Relaxed surfaces of Ta5GaSn2 (I4/mcm)

Miller indices refer to the conventional cell with roughly a = 10.6 Å, c = 5.2 Å. A slab's termination, or an adsorbate's site, needn't be the most stable one. Unless it was free, the lattice is the bulk crystal's, which may come from another functional.

A (100) slab with H added as an adsorbate (Ga4HSn8Ta20), relaxed in r2SCAN with the first 22 atoms held:
33
Lattice="5.1733 0 0 0 10.5799 0 0 0 26.1501" pbc="T T F"
Ta 2.587 0.736 6.689
Ta 0 9.844 6.689
Sn 0 2.103 7.193
Sn 2.587 8.477 7.193
Ta 2.587 2.866 8.462
Ta 0 7.714 8.462
Ta 1.293 0 9.107
Ta 3.88 0 9.107
Ga 1.293 5.29 9.083
Ga 3.88 5.29 9.083
Ta 0 2.98 9.93
Ta 2.587 7.6 9.93
Sn 2.587 1.787 10.967
Sn 0 8.793 10.967
Ta 2.587 4.54 11.49
Ta 0 6.039 11.49
Ta 0 0.75 12.16
Ta 2.587 9.83 12.16
Sn 0 3.503 12.683
Sn 2.587 7.077 12.683
Ta 2.587 2.31 13.721
Ta 0 8.27 13.721
Ta 3.838 5.203 14.525
Ga 1.264 0.015 14.571
Ta 1.259 5.377 14.563
Ga 3.851 10.567 14.575
Ta 5.103 2.426 15.184
Ta 2.486 8.157 15.182
Sn 2.498 3.189 16.434
Sn 5.031 7.382 16.432
Ta 2.457 5.986 17.049
Ta 5.026 4.576 17.064
H 1.156 5.288 18.27
